Relaxed crystal structures

Rb2Pb(SeO4)2 (R-3m), relaxed in r2SCAN:
{"group": "R-3m", "cell": {"a": 5.783, "c": 21.986}, "sites": [["Rb", "6c", 0, 0, 0.1988], ["Pb", "3a", 0, 0, 0], ["Se", "6c", 0, 0, 0.3975], ["O", "6c", 0, 0, 0.3232], ["O", "18h", 0.1556, 0.8444, 0.5771]]}

Rb2PbThF8 (Pm), relaxed in r2SCAN:
{"group": "Pm", "cell": {"a": 8.181, "b": 3.832, "c": 6.644, "beta": 87.25}, "sites": [["Th", "1a", 0, 0, 0], ["Rb", "1a", 0.7142, 0, 0.4902], ["Rb", "1b", 0.5072, 0.5, 0.0015], ["Pb", "1b", 0.2484, 0.5, 0.4806], ["F", "1a", 0.0353, 0, 0.3377], ["F", "1a", 0.7408, 0, 0.9028], ["F", "1a", 0.2198, 0, 0.7673], ["F", "1a", 0.3862, 0, 0.3044], ["F", "1b", 0.1693, 0.5, 0.0761], ["F", "1b", 0.8498, 0.5, 0.1564], ["F", "1b", 0.9718, 0.5, 0.7748], ["F", "1b", 0.5015, 0.5, 0.6002]]}

RbPbThF7 (P21/m), relaxed in r2SCAN:
{"group": "P2_1/m", "cell": {"a": 6.537, "b": 3.877, "c": 14.115, "beta": 77.81}, "sites": [["Th", "2e", 0.6465, 0.25, 0.2361], ["Rb", "2e", 0.2281, 0.75, 0.0827], ["Pb", "2e", 0.087, 0.75, 0.3775], ["F", "2e", 1.0013, 0.25, 0.2294], ["F", "2e", 0.5228, 0.25, 0.0987], ["F", "2e", 0.365, 0.25, 0.3649], ["F", "2e", 0.8998, 0.25, 0.4554], ["F", "2e", 0.7216, 0.75, 0.3267], ["F", "2e", 0.8009, 0.75, 0.1348], ["F", "2e", 0.4204, 0.75, 0.2342]]}

RbSrThF7 (P21/m), relaxed in r2SCAN:
{"group": "P2_1/m", "cell": {"a": 6.339, "b": 3.9, "c": 13.77, "beta": 81.11}, "sites": [["Th", "2e", 0.6637, 0.25, 0.2434], ["Rb", "2e", 0.2332, 0.75, 0.0795], ["Sr", "2e", 0.1184, 0.75, 0.3819], ["F", "2e", 1.0302, 0.25, 0.2335], ["F", "2e", 0.524, 0.25, 0.1026], ["F", "2e", 0.3878, 0.25, 0.372], ["F", "2e", 0.9133, 0.25, 0.4413], ["F", "2e", 0.7515, 0.75, 0.33], ["F", "2e", 0.8054, 0.75, 0.1392], ["F", "2e", 0.4231, 0.75, 0.2419]]}

Rb2PbThF8 (Pm), relaxed in r2SCAN:
{"group": "Pm", "cell": {"a": 8.441, "b": 3.826, "c": 6.778, "beta": 84.85}, "sites": [["Th", "1a", 0, 0, 0], ["Rb", "1b", 0.7815, 0.5, 0.5236], ["Rb", "1b", 0.5026, 0.5, -0.0034], ["Pb", "1b", 0.2499, 0.5, 0.4854], ["F", "1a", -0.0092, 0, 0.3372], ["F", "1a", 0.7664, 0, 0.8535], ["F", "1a", 0.2232, 0, 0.7767], ["F", "1a", 0.3659, 0, 0.2993], ["F", "1b", 0.1573, 0.5, 0.0906], ["F", "1b", 0.8385, 0.5, 0.1219], ["F", "1b", 1.0023, 0.5, 0.7785], ["F", "1b", 0.4786, 0.5, 0.6077]]}

Rb2PbO2F2 (Pbam), relaxed in r2SCAN:
{"group": "Pbam", "cell": {"a": 6.805, "b": 11.692, "c": 3.32}, "sites": [["Pb", "2a", 0, 0, 0], ["Rb", "4h", 0.0468, 0.3292, 0.5], ["O", "4h", 0.1908, 0.045, 0.5], ["F", "4g", 0.367, 0.3231, 0]]}
